Relaxed structures: Fm-3m Pt(111) on P-62m CaAgP(10-10)

9 cells of Pt(111) on 2 of CaAgP(10-10), with [1-10] along [1-213]; the film is strained by +0.0% and −3.1% in the plane and +2.3% along its normal. The learned potential PET-MAD placed the film on the substrate, for up to three pairs of terminations. DFT then relaxed up to 6 Å on each side of the interface, with the rest of the substrate held and the rest of the film rigid, and the same atoms of each slab alone.

The interface (Ag24Ca24P24Pt54), relaxed in r2SCAN+rVV10:
126
Lattice="4.1728 7.004 0 -4.1728 7.004 0 0 0 50.4" pbc="T T F"
P 0.003 0.016 7.145
P 0.003 7.02 7.145
Ca -0.001 2.828 7.154
Ca -0.001 9.832 7.154
Ag -2.085 5.462 7.295
Ag 2.088 5.462 7.295
Ag -2.09 7.916 8.621
Ag 2.083 7.916 8.621
P -2.086 10.497 9.025
P 2.086 10.497 9.025
Ca -0.001 5.591 9.629
Ca 0 12.595 9.629
Ca -0.001 2.028 10.656
Ca -0.001 9.032 10.656
P -2.087 7.003 11.166
P 2.086 7.003 11.166
Ag -2.086 4.381 11.635
Ag 2.086 4.381 11.635
P 0 3.502 13.158
Ca 0 6.391 13.158
Ag -2.086 8.747 13.158
Ag 2.086 8.747 13.158
P 0 10.506 13.158
Ca 0 13.395 13.158
Ag -2.086 4.381 14.681
Ag 2.086 4.381 14.681
P -2.086 7.004 15.18
P 2.086 7.004 15.18
Ca 0 2.057 15.66
Ca 0 9.061 15.66
Ca 0 5.559 16.722
Ca 0 12.563 16.722
P -2.086 3.502 17.202
P 2.086 3.502 17.202
Ag -2.086 7.883 17.701
Ag 2.086 7.883 17.701
P 0 0 19.224
Ca 0 2.889 19.224
Ag -2.086 5.245 19.224
Ag 2.086 5.245 19.224
P 0 7.004 19.224
Ca 0 9.893 19.224
Ag -2.086 7.883 20.747
Ag 2.086 7.883 20.747
P -2.086 3.502 21.246
P 2.086 3.502 21.246
Ca 0 5.559 21.726
Ca 0 12.563 21.726
Ca 0 2.057 22.787
Ca 0 9.061 22.787
P -2.086 7.004 23.268
P 2.086 7.004 23.268
Ag -2.086 4.381 23.766
Ag 2.086 4.381 23.766
P 0.002 3.498 25.292
Ca 0.003 6.41 25.29
Ag -2.086 8.775 25.276
Ag 2.087 8.762 25.304
P 0 10.502 25.292
Ca -0.001 13.414 25.29
Ag 2.088 4.473 26.689
Ag -2.086 4.479 26.758
P -2.085 7.021 27.186
P 2.088 6.983 27.279
Ca 0.068 2.099 27.837
Ca -0.065 9.104 27.837
Ca 0.069 5.533 29.056
P 2.089 10.498 29.112
Ca -0.064 12.539 29.057
Ag -2.083 7.572 29.519
Ag 2.089 7.99 29.539
P -2.08 10.336 30.026
Pt -2.08 4.162 31.332
Pt 0.611 4.169 31.58
Pt -0.599 11.173 31.582
Pt 2.093 6.438 31.714
Pt -3.476 6.518 31.658
Pt -0.683 6.518 31.656
Pt -0.705 1.807 31.767
Pt -2.08 8.827 31.824
Pt 0.719 8.811 31.769
Pt -0.696 4.848 33.901
Pt 0.711 11.852 33.903
Pt 2.093 4.861 34.014
Pt 0.689 2.543 34.085
Pt -2.079 7.203 34.063
Pt 0.699 7.187 34.067
Pt 3.488 7.187 34.067
Pt -0.675 9.547 34.086
Pt 2.094 9.546 34.058
Pt -0.694 3.317 36.34
Pt -2.079 5.624 36.302
Pt 0.695 5.628 36.335
Pt 0.71 10.321 36.341
Pt -0.679 12.632 36.335
Pt -3.468 7.966 36.375
Pt -0.689 7.966 36.375
Pt 2.094 7.968 36.37
Pt -2.079 10.309 36.361
Pt -0.687 1.693 38.65
Pt -2.078 4.028 38.65
Pt 0.704 4.028 38.65
Pt -3.469 6.363 38.65
Pt -0.687 6.363 38.65
Pt 2.095 6.363 38.65
Pt -2.078 8.697 38.65
Pt 0.704 8.697 38.65
Pt -0.687 11.032 38.65
Pt 0.706 2.467 40.953
Pt -0.685 4.802 40.953
Pt 2.097 4.802 40.953
Pt -2.075 7.136 40.953
Pt 0.706 7.137 40.953
Pt 3.488 7.136 40.953
Pt -0.685 9.471 40.953
Pt 2.097 9.471 40.953
Pt 0.706 11.806 40.953
Pt -0.684 3.247 43.298
Pt -2.075 5.582 43.298
Pt 0.707 5.582 43.298
Pt -3.466 7.917 43.298
Pt -0.684 7.917 43.298
Pt 2.098 7.917 43.298
Pt -2.075 10.251 43.298
Pt 0.707 10.251 43.298
Pt -0.684 12.586 43.298

The strained slab of Fm-3m Pt(111) alone (Pt54), relaxed in r2SCAN+rVV10:
54
Lattice="4.1728 7.004 0 -4.1728 7.004 0 0 0 25.6" pbc="T T F"
Pt -0.685 2.02 7.021
Pt -2.076 4.355 7.021
Pt 0.706 4.355 7.021
Pt -3.467 6.69 7.021
Pt -0.685 6.69 7.021
Pt 2.097 6.69 7.021
Pt -2.076 9.024 7.021
Pt 0.706 9.024 7.021
Pt -0.685 11.359 7.021
Pt 0.708 2.682 9.356
Pt -0.682 5.016 9.356
Pt 2.099 5.016 9.356
Pt -2.073 7.351 9.356
Pt 0.709 7.351 9.356
Pt 3.49 7.351 9.356
Pt -0.682 9.686 9.356
Pt 2.099 9.686 9.356
Pt 0.709 12.02 9.356
Pt -0.679 3.381 11.651
Pt -2.071 5.715 11.651
Pt 0.711 5.715 11.651
Pt -3.461 8.05 11.651
Pt -0.68 8.05 11.651
Pt 2.102 8.05 11.651
Pt -2.07 10.385 11.651
Pt 0.712 10.385 11.651
Pt -0.679 12.719 11.651
Pt -0.677 1.733 13.947
Pt -2.068 4.067 13.947
Pt 0.714 4.067 13.947
Pt -3.459 6.402 13.947
Pt -0.677 6.402 13.947
Pt 2.105 6.402 13.947
Pt -2.068 8.737 13.947
Pt 0.714 8.737 13.947
Pt -0.677 11.071 13.947
Pt 0.716 2.506 16.251
Pt -0.675 4.841 16.251
Pt 2.107 4.841 16.251
Pt -2.066 7.176 16.251
Pt 0.716 7.176 16.251
Pt 3.498 7.176 16.251
Pt -0.675 9.511 16.251
Pt 2.107 9.511 16.251
Pt 0.716 11.845 16.251
Pt -0.674 3.287 18.595
Pt -2.065 5.621 18.595
Pt 0.717 5.621 18.595
Pt -3.456 7.956 18.595
Pt -0.674 7.956 18.595
Pt 2.108 7.956 18.595
Pt -2.065 10.291 18.595
Pt 0.717 10.291 18.595
Pt -0.674 12.625 18.595

The interface (Ag24Ca24P24Pt54), relaxed in r2SCAN+rVV10:
126
Lattice="4.1728 7.004 0 -4.1728 7.004 0 0 0 50.4" pbc="T T F"
Ag -2.088 8.211 7.042
Ag 2.085 8.211 7.042
P -2.086 3.642 7.308
P 2.087 3.642 7.308
Ca 0.001 5.488 7.567
Ca 0.001 12.492 7.567
Ca -0.002 2.212 8.851
Ca -0.002 9.216 8.851
P -2.087 6.979 9.252
P 2.086 6.979 9.252
Ag -2.091 4.417 9.799
Ag 2.081 4.417 9.799
Ca -0.001 6.405 11.268
Ag -2.086 8.757 11.299
Ag 2.087 8.757 11.299
Ca -0.001 13.409 11.268
P 0.002 3.528 11.365
P 0.002 10.532 11.365
Ag -2.086 4.381 12.811
Ag 2.086 4.381 12.811
P -2.086 7.004 13.31
P 2.086 7.004 13.31
Ca 0 2.057 13.79
Ca 0 9.061 13.79
Ca 0 5.559 14.851
Ca 0 12.563 14.851
P -2.086 3.502 15.331
P 2.086 3.502 15.331
Ag -2.086 7.883 15.83
Ag 2.086 7.883 15.83
P 0 0 17.353
Ca 0 2.889 17.353
Ag -2.086 5.245 17.353
Ag 2.086 5.245 17.353
P 0 7.004 17.353
Ca 0 9.893 17.353
Ag -2.086 7.883 18.876
Ag 2.086 7.883 18.876
P -2.086 3.502 19.375
P 2.086 3.502 19.375
Ca 0 5.559 19.856
Ca 0 12.563 19.856
Ca 0 2.057 20.917
Ca 0 9.061 20.917
P -2.086 7.004 21.397
P 2.086 7.004 21.397
Ag -2.086 4.381 21.896
Ag 2.086 4.381 21.896
P 0 3.502 23.419
Ca 0 6.391 23.419
Ag -2.086 8.747 23.419
Ag 2.086 8.747 23.419
P 0 10.506 23.419
Ca 0 13.395 23.419
Ag -2.12 4.416 24.945
Ag 2.118 4.415 24.946
P -2.093 7.011 25.457
P 2.091 7.011 25.455
Ca 0 2.05 25.883
Ca -0.001 9.094 25.881
Ca -0.002 5.548 26.935
Ca -0.003 12.66 27.135
P -2.098 10.458 27.408
P 2.097 10.459 27.406
Ag -1.89 7.833 28.03
Ag 1.889 7.829 28.022
Ag -1.812 5.1 29.308
Ag 1.8 5.098 29.309
Ca -0.001 2.589 29.373
Ca 0.006 10.06 29.423
P -0.002 7.156 29.731
P -0.03 13.52 30.046
Pt -1.418 8.155 31.42
Pt 1.353 8.152 31.464
Pt -0.029 5.748 31.577
Pt -0.029 1.118 31.737
Pt -1.444 3.424 31.746
Pt 1.387 3.426 31.758
Pt -2.782 5.764 31.751
Pt 2.724 5.767 31.763
Pt -0.034 10.433 32.051
Pt -0.032 7.361 33.987
Pt -0.03 2.651 34.068
Pt -1.407 5.026 34.055
Pt 1.348 5.026 34.062
Pt -2.78 7.349 34.067
Pt 2.722 7.349 34.075
Pt -1.449 9.65 34.165
Pt 1.389 9.652 34.161
Pt -0.028 12.047 34.195
Pt -0.03 4.244 36.391
Pt -1.413 6.579 36.394
Pt 1.352 6.579 36.397
Pt -2.818 8.909 36.423
Pt -0.03 8.905 36.434
Pt 2.758 8.909 36.422
Pt -1.432 11.257 36.437
Pt 1.372 11.257 36.435
Pt -0.03 13.597 36.43
Pt -0.03 1.173 38.721
Pt -1.421 3.508 38.721
Pt 1.361 3.508 38.721
Pt -2.812 5.843 38.721
Pt -0.03 5.843 38.721
Pt 2.752 5.843 38.721
Pt -1.421 8.177 38.721
Pt 1.361 8.177 38.721
Pt -0.03 10.512 38.721
Pt -0.028 2.734 41.025
Pt -1.418 5.069 41.025
Pt 1.363 5.069 41.025
Pt -2.809 7.404 41.025
Pt -0.028 7.404 41.025
Pt 2.754 7.404 41.025
Pt -1.418 9.738 41.025
Pt 1.363 9.738 41.025
Pt -0.028 12.073 41.025
Pt -0.027 4.289 43.369
Pt -1.418 6.623 43.369
Pt 1.364 6.623 43.369
Pt -2.809 8.958 43.369
Pt -0.027 8.958 43.369
Pt 2.755 8.958 43.369
Pt -1.418 11.293 43.369
Pt 1.364 11.293 43.369
Pt -0.027 13.627 43.369

The interface (Ag24Ca24P24Pt54), relaxed in r2SCAN+rVV10:
126
Lattice="4.1728 7.004 0 -4.1728 7.004 0 0 0 50.4" pbc="T T F"
Ca -0.002 1.841 6.84
Ca -0.002 8.845 6.84
P -2.089 7.099 7.292
P 2.083 7.099 7.292
Ag -2.091 4.626 7.927
Ag 2.081 4.626 7.927
P 0 3.505 9.218
Ca -0.003 6.436 9.248
P 0 10.509 9.218
Ca -0.003 13.44 9.248
Ag -2.088 8.783 9.315
Ag 2.085 8.783 9.315
Ag -2.087 4.391 10.83
Ag 2.085 4.391 10.83
P -2.088 7.015 11.333
P 2.085 7.015 11.333
Ca 0 2.057 11.78
Ca 0 9.061 11.78
Ca 0 5.559 12.842
Ca 0 12.563 12.842
P -2.086 3.502 13.322
P 2.086 3.502 13.322
Ag -2.086 7.883 13.821
Ag 2.086 7.883 13.821
P 0 0 15.344
Ca 0 2.889 15.344
Ag -2.086 5.245 15.344
Ag 2.086 5.245 15.344
P 0 7.004 15.344
Ca 0 9.893 15.344
Ag -2.086 7.883 16.867
Ag 2.086 7.883 16.867
P -2.086 3.502 17.366
P 2.086 3.502 17.366
Ca 0 5.559 17.846
Ca 0 12.563 17.846
Ca 0 2.057 18.907
Ca 0 9.061 18.907
P -2.086 7.004 19.388
P 2.086 7.004 19.388
Ag -2.086 4.381 19.887
Ag 2.086 4.381 19.887
P 0 3.502 21.41
Ca 0 6.391 21.41
Ag -2.086 8.747 21.41
Ag 2.086 8.747 21.41
P 0 10.506 21.41
Ca 0 13.395 21.41
Ag -2.086 4.381 22.932
Ag 2.086 4.381 22.932
P -2.086 7.004 23.431
P 2.086 7.004 23.431
Ca 0 2.057 23.912
Ca 0 9.061 23.912
Ca -0.01 5.55 24.935
Ca 0.01 12.554 24.935
P -2.086 3.524 25.466
P -2.086 10.503 25.504
Ag -2.086 7.908 25.914
Ag 2.087 7.984 25.907
P -0.039 0.073 27.343
Ag 2.087 5.416 27.259
P 0.038 7.077 27.341
Ag -2.086 5.34 27.369
Ca 0.011 2.879 27.573
Ca -0.008 9.883 27.574
Ag -2.083 7.858 28.901
P -2.084 3.648 29.341
Ag 2.091 8.062 29.364
Ca 0.078 5.641 29.748
Ca -0.072 12.643 29.749
P -2.085 10.186 30.185
Pt -2.085 8.345 31.612
Pt -2.085 3.763 31.663
Pt -0.7 1.395 31.826
Pt 0.703 8.399 31.823
Pt 0.649 3.761 31.885
Pt 2.088 6.115 31.946
Pt -0.646 10.765 31.886
Pt -3.442 6.15 32.244
Pt -0.727 6.15 32.243
Pt 0.706 2.129 34.204
Pt -0.702 9.133 34.204
Pt 2.088 9.164 34.193
Pt -0.684 4.444 34.286
Pt 2.088 4.495 34.279
Pt 0.688 11.448 34.286
Pt 0.719 6.851 34.409
Pt 3.458 6.851 34.41
Pt -2.084 6.867 34.487
Pt -0.696 2.922 36.579
Pt -2.084 9.922 36.566
Pt 0.701 9.926 36.579
Pt -2.084 5.233 36.651
Pt 0.696 5.24 36.653
Pt -3.48 7.61 36.69
Pt -0.687 7.61 36.69
Pt 2.089 7.606 36.66
Pt -0.692 12.244 36.653
Pt -0.692 1.326 38.941
Pt -2.083 3.661 38.941
Pt 0.698 3.661 38.941
Pt -3.474 5.996 38.941
Pt -0.692 5.996 38.941
Pt 2.089 5.996 38.941
Pt -2.083 8.33 38.941
Pt 0.698 8.33 38.941
Pt -0.692 10.665 38.941
Pt 0.701 2.1 41.244
Pt -0.69 4.435 41.244
Pt 2.092 4.435 41.244
Pt -2.081 6.769 41.244
Pt 0.701 6.769 41.244
Pt 3.483 6.769 41.244
Pt -0.69 9.104 41.244
Pt 2.092 9.104 41.244
Pt 0.701 11.439 41.244
Pt -0.69 2.88 43.589
Pt -2.08 5.215 43.589
Pt 0.701 5.215 43.589
Pt -3.471 7.55 43.589
Pt -0.69 7.55 43.589
Pt 2.092 7.55 43.589
Pt -2.08 9.884 43.589
Pt 0.701 9.884 43.589
Pt -0.69 12.219 43.589
